Relaxed structures from a DFT study of these cases:
- Ir in place of one Si atom in the top plane of the Ni/Si-terminated NiSi(111) surface; axes b < a < c
- Ir in place of one Si atom 0.3 Å below the Ni/Si-terminated NiSi(111) surface; axes b < a < c
- Ir in place of one Si atom 2.5 Å below the Ni/Si-terminated NiSi(111) surface; axes b < a < c
- Ir in place of one Si atom 4.9 Å below the Ni/Si-terminated NiSi(111) surface; axes b < a < c

They can include metastable forms, forms that only their symmetry keeps from distorting, and reference structures, such as a clean host or a free molecule. Many lattices were held, and may come from another functional. Learned potentials proposed many of the starting structures, and made any amorphous part.

A slab (1 Ir, 36 Ni and 39 Si atoms), relaxed in rev-vdW-DF2 with the first 26 atoms held:
76
Lattice="10.154 0 0 -0.47 7.5943 0 0 0 24.3" pbc="T T F"
Si 8.977 0.833 5.5
Si 3.665 4.63 5.5
Ni 1.128 0.699 5.714
Ni 5.97 4.496 5.714
Si 5.958 2.223 5.849
Si 0.646 6.02 5.849
Si 3.379 1.497 5.925
Si 8.221 5.294 5.925
Ni 8.209 3.022 6.06
Ni 2.897 6.819 6.06
Si 0.36 2.887 6.274
Si 5.202 6.684 6.274
Ni 7.278 0.711 7.01
Ni 1.966 4.508 7.01
Ni 4.285 3.147 7.279
Ni 9.127 6.944 7.279
Si 1.049 0.97 8.015
Si 5.891 4.768 8.015
Ni 3.354 0.836 8.229
Ni 8.196 4.633 8.229
Si 5.605 1.635 8.44
Si 8.184 2.361 8.365
Si 0.293 5.432 8.44
Si 2.872 6.158 8.365
Ni 0.281 3.159 8.575
Ni 5.123 6.956 8.575
Si 2.58 3.014 8.77
Si 7.43 6.827 8.786
Ni 4.186 4.64 9.525
Ni 9.508 0.861 9.569
Ni 6.494 3.304 9.796
Ni 1.176 7.085 9.821
Si 3.213 1.144 10.542
Si 8.09 4.947 10.525
Ni 5.556 0.993 10.687
Ni 0.242 4.799 10.789
Si 5.064 6.317 10.847
Si 7.811 1.79 10.948
Si 0.237 2.512 10.931
Si 2.488 5.549 10.933
Ni 2.444 3.301 11.088
Ni 7.32 7.109 11.114
Si 4.765 3.182 11.293
Si 9.644 6.985 11.347
Ni 6.359 4.808 12.019
Ni 1.566 1.035 12.174
Ni 3.37 7.206 12.196
Ni 8.684 3.487 12.29
Si 5.443 1.298 12.935
Ni 7.711 1.165 13.238
Ni 2.443 4.984 13.239
Si 0.112 5.051 13.22
Si 4.652 5.693 13.393
Si 9.941 1.942 13.489
Si 2.251 2.83 13.52
Si 7.144 6.476 13.475
Ni 4.636 3.429 13.587
Ni 9.4 7.25 13.576
Si 6.961 3.374 13.764
Si 1.659 7.036 13.887
Ni 3.556 1.21 14.071
Ni 8.502 5.027 14.668
Ni 5.275 7.394 14.765
Ni 0.574 3.447 15.119
Si 7.22 1.358 15.543
Ni 4.223 5.074 15.547
Ni 9.495 1.276 15.678
Ni 0.323 6.657 15.81
Si 4.732 1.833 15.887
Ni 6.333 3.49 15.912
Si 2.014 5.085 15.884
Si 1.583 1.356 15.985
Si 6.288 5.749 16.118
Ir 2.833 7.376 16.068
Si 8.61 3.33 16.247
Si 8.323 6.84 16.243

A slab (1 Ir, 36 Ni and 39 Si atoms), relaxed in rev-vdW-DF2 with the first 26 atoms held:
76
Lattice="10.154 0 0 -0.47 7.5943 0 0 0 24.3" pbc="T T F"
Si 8.977 0.833 5.5
Si 3.665 4.63 5.5
Ni 1.128 0.699 5.714
Ni 5.97 4.496 5.714
Si 5.958 2.223 5.849
Si 0.646 6.02 5.849
Si 3.379 1.497 5.925
Si 8.221 5.294 5.925
Ni 8.209 3.022 6.06
Ni 2.897 6.819 6.06
Si 0.36 2.887 6.274
Si 5.202 6.684 6.274
Ni 7.278 0.711 7.01
Ni 1.966 4.508 7.01
Ni 4.285 3.147 7.279
Ni 9.127 6.944 7.279
Si 1.049 0.97 8.015
Si 5.891 4.768 8.015
Ni 3.354 0.836 8.229
Ni 8.196 4.633 8.229
Si 5.605 1.635 8.44
Si 8.184 2.361 8.365
Si 0.293 5.432 8.44
Si 2.872 6.158 8.365
Ni 0.281 3.159 8.575
Ni 5.123 6.956 8.575
Si 2.585 3.017 8.768
Si 7.426 6.818 8.773
Ni 9.506 0.852 9.553
Ni 4.184 4.659 9.55
Ni 6.496 3.303 9.796
Ni 1.185 7.09 9.81
Si 3.25 1.116 10.535
Si 8.071 4.936 10.536
Ni 5.569 0.996 10.721
Ni 0.235 4.796 10.727
Si 7.827 1.789 10.928
Si 0.236 2.522 10.882
Si 5.048 6.315 10.917
Si 2.485 5.573 10.999
Ni 2.472 3.302 11.069
Ni 7.303 7.102 11.088
Si 4.786 3.19 11.296
Si 9.625 6.966 11.326
Ni 1.546 0.994 12.051
Ni 6.382 4.833 12.08
Ni 8.706 3.458 12.29
Ni 3.393 7.239 12.314
Si 5.451 1.311 12.985
Si 0.153 5.107 13.057
Ni 7.749 1.177 13.193
Ni 2.466 4.929 13.28
Si 9.994 1.91 13.447
Si 2.403 2.684 13.388
Si 7.236 6.517 13.437
Ni 4.679 3.432 13.571
Si 4.71 5.701 13.626
Ni 9.512 7.249 13.625
Si 7.008 3.369 13.819
Si 1.665 7.088 13.857
Ni 3.722 1.219 14.474
Ni 8.577 5.039 14.571
Ni 0.676 3.606 14.725
Ni 6.077 0.012 14.825
Ir 3.373 6.483 15.445
Si 7.698 1.416 15.574
Ni 9.942 1.409 15.718
Si 5.214 2.215 15.81
Si 2.031 1.982 15.941
Si 2.468 4.441 15.904
Ni 4.778 4.435 15.908
Si 6.666 5.885 16.015
Si 9.011 6.836 16.033
Ni 1.071 7.343 16.01
Ni 7.005 3.599 16.053
Si 9.191 3.474 16.279

A slab (1 Ir, 36 Ni and 39 Si atoms), relaxed in rev-vdW-DF2 with the first 26 atoms held:
76
Lattice="10.154 0 0 -0.47 7.5943 0 0 0 24.3" pbc="T T F"
Si 8.977 0.833 5.5
Si 3.665 4.63 5.5
Ni 1.128 0.699 5.714
Ni 5.97 4.496 5.714
Si 5.958 2.223 5.849
Si 0.646 6.02 5.849
Si 3.379 1.497 5.925
Si 8.221 5.294 5.925
Ni 8.209 3.022 6.06
Ni 2.897 6.819 6.06
Si 0.36 2.887 6.274
Si 5.202 6.684 6.274
Ni 7.278 0.711 7.01
Ni 1.966 4.508 7.01
Ni 4.285 3.147 7.279
Ni 9.127 6.944 7.279
Si 1.049 0.97 8.015
Si 5.891 4.768 8.015
Ni 3.354 0.836 8.229
Ni 8.196 4.633 8.229
Si 5.605 1.635 8.44
Si 8.184 2.361 8.365
Si 0.293 5.432 8.44
Si 2.872 6.158 8.365
Ni 0.281 3.159 8.575
Ni 5.123 6.956 8.575
Si 2.582 3.017 8.772
Si 7.427 6.819 8.778
Ni 4.183 4.649 9.538
Ni 9.508 0.857 9.56
Ni 6.492 3.304 9.795
Ni 1.179 7.089 9.812
Si 3.24 1.138 10.525
Si 8.065 4.93 10.547
Ni 5.568 0.998 10.704
Ni 0.229 4.798 10.742
Si 7.826 1.794 10.933
Si 0.233 2.523 10.905
Si 5.056 6.308 10.892
Si 2.486 5.557 10.969
Ni 2.467 3.294 11.089
Ni 7.295 7.1 11.093
Si 4.78 3.193 11.295
Si 9.62 6.979 11.33
Ni 1.553 1.027 12.071
Ni 6.364 4.828 12.081
Ni 3.4 7.239 12.233
Ni 8.716 3.453 12.315
Si 5.454 1.3 12.96
Si 0.117 5.105 13.091
Ni 7.737 1.154 13.193
Ni 2.459 4.949 13.241
Si 9.993 1.907 13.52
Si 2.329 2.722 13.503
Si 7.185 6.49 13.465
Ni 4.652 3.441 13.568
Ni 9.45 7.249 13.604
Si 4.64 5.735 13.656
Si 1.667 7.078 13.741
Si 6.995 3.362 13.802
Ni 3.688 1.194 14.349
Ni 8.54 5.014 14.614
Ni 0.596 3.642 14.799
Ni 5.529 7.581 14.843
Si 7.67 1.389 15.536
Ni 0.568 6.186 15.631
Ir 3.218 6.54 15.569
Ni 9.993 1.208 15.785
Si 5.107 2.171 15.782
Si 2.081 0.698 16.03
Ni 6.931 3.541 16.032
Ni 4.586 4.352 15.986
Si 2.319 4.469 15.975
Si 6.383 5.79 16.071
Si 8.592 6.78 16.143
Si 9.141 3.335 16.353

A slab (1 Ir, 36 Ni and 39 Si atoms), relaxed in rev-vdW-DF2 with the first 26 atoms held:
76
Lattice="10.154 0 0 -0.47 7.5943 0 0 0 24.3" pbc="T T F"
Si 8.977 0.833 5.5
Si 3.665 4.63 5.5
Ni 1.128 0.699 5.714
Ni 5.97 4.496 5.714
Si 5.958 2.223 5.849
Si 0.646 6.02 5.849
Si 3.379 1.497 5.925
Si 8.221 5.294 5.925
Ni 8.209 3.022 6.06
Ni 2.897 6.819 6.06
Si 0.36 2.887 6.274
Si 5.202 6.684 6.274
Ni 7.278 0.711 7.01
Ni 1.966 4.508 7.01
Ni 4.285 3.147 7.279
Ni 9.127 6.944 7.279
Si 1.049 0.97 8.015
Si 5.891 4.768 8.015
Ni 3.354 0.836 8.229
Ni 8.196 4.633 8.229
Si 5.605 1.635 8.44
Si 8.184 2.361 8.365
Si 0.293 5.432 8.44
Si 2.872 6.158 8.365
Ni 0.281 3.159 8.575
Ni 5.123 6.956 8.575
Si 2.581 3.021 8.771
Si 7.429 6.818 8.774
Ni 4.188 4.648 9.54
Ni 9.504 0.86 9.56
Ni 6.502 3.293 9.807
Ni 1.173 7.09 9.808
Si 3.229 1.142 10.52
Si 8.091 4.928 10.534
Ni 5.553 1.002 10.719
Ni 0.25 4.801 10.779
Si 0.215 2.531 10.904
Si 2.501 5.574 10.939
Si 5.06 6.321 10.876
Si 7.809 1.777 10.967
Ni 2.466 3.303 11.087
Ni 7.306 7.098 11.088
Si 4.785 3.177 11.298
Si 9.622 6.984 11.329
Ni 1.534 1.029 12.052
Ni 6.383 4.818 12.052
Ni 8.699 3.459 12.305
Ni 3.372 7.261 12.257
Si 5.463 1.296 13.036
Si 0.088 5.093 13.12
Ni 7.766 1.188 13.21
Ni 2.412 4.939 13.212
Si 2.364 2.689 13.428
Si 4.65 5.723 13.437
Si 7.198 6.516 13.42
Si 9.995 1.936 13.553
Ni 4.642 3.468 13.567
Ni 9.571 7.267 13.593
Si 6.956 3.315 13.788
Si 1.681 7.109 13.785
Ni 3.717 1.183 14.462
Ni 8.473 4.937 14.544
Ni 0.741 3.668 14.844
Ni 5.364 7.39 14.81
Ir 7.96 7.471 15.528
Si 2.197 5.192 15.631
Ni 4.523 5.138 15.685
Ni 0.011 1.506 15.834
Si 4.403 2.921 15.916
Si 6.874 1.462 15.998
Ni 6.593 3.617 16.015
Ni 1.356 7.384 15.95
Si 2.148 2.081 16.071
Si 8.892 3.293 16.078
Si 6.645 5.796 16.232
Si 3.571 7.179 16.245

A slab (1 Ir, 36 Ni and 39 Si atoms), relaxed in rev-vdW-DF2 with the first 26 atoms held:
76
Lattice="10.154 0 0 -0.47 7.5943 0 0 0 24.3" pbc="T T F"
Si 8.977 0.833 5.5
Si 3.665 4.63 5.5
Ni 1.128 0.699 5.714
Ni 5.97 4.496 5.714
Si 5.958 2.223 5.849
Si 0.646 6.02 5.849
Si 3.379 1.497 5.925
Si 8.221 5.294 5.925
Ni 8.209 3.022 6.06
Ni 2.897 6.819 6.06
Si 0.36 2.887 6.274
Si 5.202 6.684 6.274
Ni 7.278 0.711 7.01
Ni 1.966 4.508 7.01
Ni 4.285 3.147 7.279
Ni 9.127 6.944 7.279
Si 1.049 0.97 8.015
Si 5.891 4.768 8.015
Ni 3.354 0.836 8.229
Ni 8.196 4.633 8.229
Si 5.605 1.635 8.44
Si 8.184 2.361 8.365
Si 0.293 5.432 8.44
Si 2.872 6.158 8.365
Ni 0.281 3.159 8.575
Ni 5.123 6.956 8.575
Si 2.585 3.026 8.783
Si 7.423 6.812 8.753
Ni 9.505 0.84 9.549
Ni 4.188 4.656 9.557
Ni 6.498 3.301 9.808
Ni 1.173 7.094 9.817
Si 3.223 1.142 10.533
Si 8.089 4.937 10.52
Ni 5.543 1.001 10.739
Ni 0.251 4.799 10.722
Si 7.803 1.759 10.93
Si 0.219 2.521 10.883
Si 5.045 6.324 10.903
Si 2.498 5.58 10.97
Ni 2.474 3.313 11.109
Ni 7.287 7.1 11.052
Si 4.793 3.179 11.311
Si 9.612 6.986 11.348
Ni 1.516 1.04 12.072
Ni 6.394 4.831 12.065
Ni 8.686 3.403 12.226
Ni 3.352 7.269 12.291
Si 0.148 5.091 13.004
Si 5.433 1.252 13.079
Ni 7.756 1.161 13.249
Ni 2.443 4.994 13.308
Si 2.379 2.71 13.443
Si 7.218 6.53 13.369
Si 4.687 5.789 13.512
Si 9.965 1.927 13.567
Ni 4.63 3.491 13.58
Si 6.911 3.24 13.747
Ni 9.505 7.222 13.658
Si 1.658 7.172 13.833
Ni 8.437 4.834 14.236
Ni 3.749 1.231 14.579
Ni 0.704 3.707 14.817
Ni 5.674 7.427 14.925
Si 7.574 1.517 15.692
Ni 4.591 5.221 15.724
Si 2.164 5.278 15.735
Ni 9.919 1.39 15.818
Si 4.523 2.982 15.95
Ni 6.717 3.711 15.932
Si 7.276 6.011 15.929
Si 2.059 2.196 16.036
Ni 1.474 7.533 16.02
Ir 9.73 5.902 16.085
Si 9.023 3.579 16.244
Si 3.731 7.243 16.218

A slab (1 Ir, 36 Ni and 39 Si atoms), relaxed in rev-vdW-DF2 with the first 26 atoms held:
76
Lattice="10.154 0 0 -0.47 7.5943 0 0 0 24.3" pbc="T T F"
Si 8.977 0.833 5.5
Si 3.665 4.63 5.5
Ni 1.128 0.699 5.714
Ni 5.97 4.496 5.714
Si 5.958 2.223 5.849
Si 0.646 6.02 5.849
Si 3.379 1.497 5.925
Si 8.221 5.294 5.925
Ni 8.209 3.022 6.06
Ni 2.897 6.819 6.06
Si 0.36 2.887 6.274
Si 5.202 6.684 6.274
Ni 7.278 0.711 7.01
Ni 1.966 4.508 7.01
Ni 4.285 3.147 7.279
Ni 9.127 6.944 7.279
Si 1.049 0.97 8.015
Si 5.891 4.768 8.015
Ni 3.354 0.836 8.229
Ni 8.196 4.633 8.229
Si 5.605 1.635 8.44
Si 8.184 2.361 8.365
Si 0.293 5.432 8.44
Si 2.872 6.158 8.365
Ni 0.281 3.159 8.575
Ni 5.123 6.956 8.575
Si 2.591 3.011 8.771
Si 7.423 6.82 8.768
Ni 9.496 0.856 9.54
Ni 4.198 4.668 9.568
Ni 6.477 3.301 9.8
Ni 1.188 7.09 9.799
Si 8.067 4.934 10.52
Si 3.257 1.085 10.569
Ni 0.238 4.79 10.688
Ni 5.569 1.013 10.81
Si 7.823 1.809 10.947
Si 0.232 2.518 10.875
Si 5.018 6.349 10.943
Ni 2.479 3.27 11.043
Si 2.486 5.574 10.95
Ni 7.297 7.112 11.08
Si 4.783 3.179 11.348
Si 9.615 6.979 11.289
Ni 1.498 0.978 12.014
Ni 6.372 4.828 12.038
Ni 8.741 3.491 12.283
Ni 3.304 7.195 12.422
Si 0.23 5.214 12.94
Ni 2.549 4.751 13.091
Si 5.383 1.248 13.162
Ni 7.701 1.159 13.196
Si 10.009 1.933 13.41
Si 2.494 2.495 13.384
Si 7.243 6.478 13.409
Si 4.707 5.738 13.53
Ni 9.419 7.294 13.551
Ni 4.703 3.464 13.655
Si 7.034 3.361 13.802
Ni 8.669 5.032 14.499
Ni 0.717 3.691 14.642
Ni 3.789 1.236 14.836
Ir 1.424 6.31 14.767
Ni 5.642 7.408 14.906
Si 2.838 4.55 15.439
Si 7.682 1.435 15.579
Ni 10.059 1.448 15.638
Ni 4.973 5.115 15.834
Si 5.024 2.778 15.94
Si 2.062 2.366 16.042
Ni 7.04 3.706 16.031
Si 7.169 6.021 16.047
Si 9.552 6.835 15.986
Si 3.495 6.881 15.979
Si 9.223 3.43 16.235
Ni 1.956 0.302 16.619

A slab (1 Ir, 36 Ni and 39 Si atoms), relaxed in rev-vdW-DF2 with the first 26 atoms held:
76
Lattice="10.154 0 0 -0.47 7.5943 0 0 0 24.3" pbc="T T F"
Si 8.977 0.833 5.5
Si 3.665 4.63 5.5
Ni 1.128 0.699 5.714
Ni 5.97 4.496 5.714
Si 5.958 2.223 5.849
Si 0.646 6.02 5.849
Si 3.379 1.497 5.925
Si 8.221 5.294 5.925
Ni 8.209 3.022 6.06
Ni 2.897 6.819 6.06
Si 0.36 2.887 6.274
Si 5.202 6.684 6.274
Ni 7.278 0.711 7.01
Ni 1.966 4.508 7.01
Ni 4.285 3.147 7.279
Ni 9.127 6.944 7.279
Si 1.049 0.97 8.015
Si 5.891 4.768 8.015
Ni 3.354 0.836 8.229
Ni 8.196 4.633 8.229
Si 5.605 1.635 8.44
Si 8.184 2.361 8.365
Si 0.293 5.432 8.44
Si 2.872 6.158 8.365
Ni 0.281 3.159 8.575
Ni 5.123 6.956 8.575
Si 2.585 3.031 8.768
Si 7.433 6.824 8.792
Ni 4.192 4.669 9.549
Ni 9.508 0.861 9.571
Ni 6.503 3.298 9.791
Ni 1.183 7.072 9.788
Si 3.253 1.134 10.501
Si 8.086 4.918 10.542
Ni 5.566 1.012 10.737
Ni 0.261 4.816 10.795
Si 0.216 2.559 10.877
Si 5.035 6.349 10.895
Si 7.82 1.799 10.986
Si 2.491 5.587 11.014
Ni 2.484 3.306 11.069
Ni 7.308 7.107 11.122
Si 4.785 3.177 11.263
Si 9.623 6.948 11.332
Ni 1.502 0.99 11.907
Ni 6.335 4.817 12.026
Ni 8.73 3.47 12.32
Ni 3.336 7.289 12.302
Si 5.45 1.301 13.039
Ni 2.404 4.786 13.241
Si 0.168 5.218 13.204
Ni 7.703 1.164 13.273
Si 10.017 1.815 13.375
Si 2.392 2.52 13.369
Si 7.052 6.468 13.443
Ni 4.637 3.488 13.508
Si 4.547 5.739 13.486
Ni 9.189 7.192 13.587
Si 6.936 3.32 13.773
Ir 1.556 7.202 14.093
Ni 8.451 4.936 14.507
Ni 3.872 1.367 14.601
Ni 0.662 3.459 14.787
Ni 5.424 7.395 14.862
Ni 9.743 1.253 15.59
Si 1.979 5.185 15.571
Si 7.359 1.391 15.657
Ni 4.445 5.179 15.742
Si 1.876 1.563 15.758
Si 4.607 2.967 15.89
Ni 6.723 3.66 15.997
Si 6.73 5.917 16.024
Si 9.065 6.646 16.006
Si 3.273 7.183 15.976
Si 8.957 3.319 16.123
Ni 1.008 7.086 16.646

A slab (1 Ir, 36 Ni and 39 Si atoms), relaxed in rev-vdW-DF2 with the first 26 atoms held:
76
Lattice="10.154 0 0 -0.47 7.5943 0 0 0 24.3" pbc="T T F"
Si 8.977 0.833 5.5
Si 3.665 4.63 5.5
Ni 1.128 0.699 5.714
Ni 5.97 4.496 5.714
Si 5.958 2.223 5.849
Si 0.646 6.02 5.849
Si 3.379 1.497 5.925
Si 8.221 5.294 5.925
Ni 8.209 3.022 6.06
Ni 2.897 6.819 6.06
Si 0.36 2.887 6.274
Si 5.202 6.684 6.274
Ni 7.278 0.711 7.01
Ni 1.966 4.508 7.01
Ni 4.285 3.147 7.279
Ni 9.127 6.944 7.279
Si 1.049 0.97 8.015
Si 5.891 4.768 8.015
Ni 3.354 0.836 8.229
Ni 8.196 4.633 8.229
Si 5.605 1.635 8.44
Si 8.184 2.361 8.365
Si 0.293 5.432 8.44
Si 2.872 6.158 8.365
Ni 0.281 3.159 8.575
Ni 5.123 6.956 8.575
Si 7.42 6.797 8.721
Si 2.57 3.014 8.762
Ni 9.472 0.839 9.477
Ni 4.157 4.621 9.524
Ni 6.516 3.304 9.8
Ni 1.113 7.089 9.831
Si 3.224 1.124 10.509
Si 8.147 5.052 10.589
Ni 5.49 0.999 10.719
Ni 0.25 4.709 10.742
Si 7.819 1.724 10.89
Si 0.238 2.397 10.889
Si 2.428 5.565 10.931
Si 4.916 6.264 10.89
Ni 6.979 7.07 10.924
Ni 2.458 3.293 11.064
Si 4.768 3.144 11.293
Ir 9.331 7.032 11.691
Ni 6.343 4.752 12.002
Ni 1.642 1.022 12.077
Ni 8.737 3.382 12.262
Ni 3.363 7.213 12.291
Si 5.487 1.222 13.046
Si 0.053 5.156 13.034
Ni 7.831 1.019 13.114
Ni 2.39 4.926 13.219
Si 7.406 6.344 13.292
Si 2.436 2.677 13.404
Si 10.04 1.783 13.499
Si 4.694 5.686 13.459
Ni 4.714 3.405 13.598
Si 7.038 3.244 13.727
Si 1.646 7.095 13.789
Ni 9.535 7.182 14.177
Ni 3.75 1.141 14.526
Ni 8.588 4.878 14.637
Ni 0.713 3.563 14.792
Ni 5.603 7.346 14.809
Si 7.627 1.287 15.554
Si 2.267 5.093 15.623
Ni 4.659 5.128 15.699
Ni 9.978 1.367 15.898
Ni 6.693 3.511 15.911
Si 2.077 2.064 15.996
Si 4.453 2.901 15.964
Si 6.93 5.841 15.975
Ni 1.358 7.325 15.992
Si 3.651 7.111 16.178
Si 8.963 3.316 16.26
Si 9.25 6.692 16.37
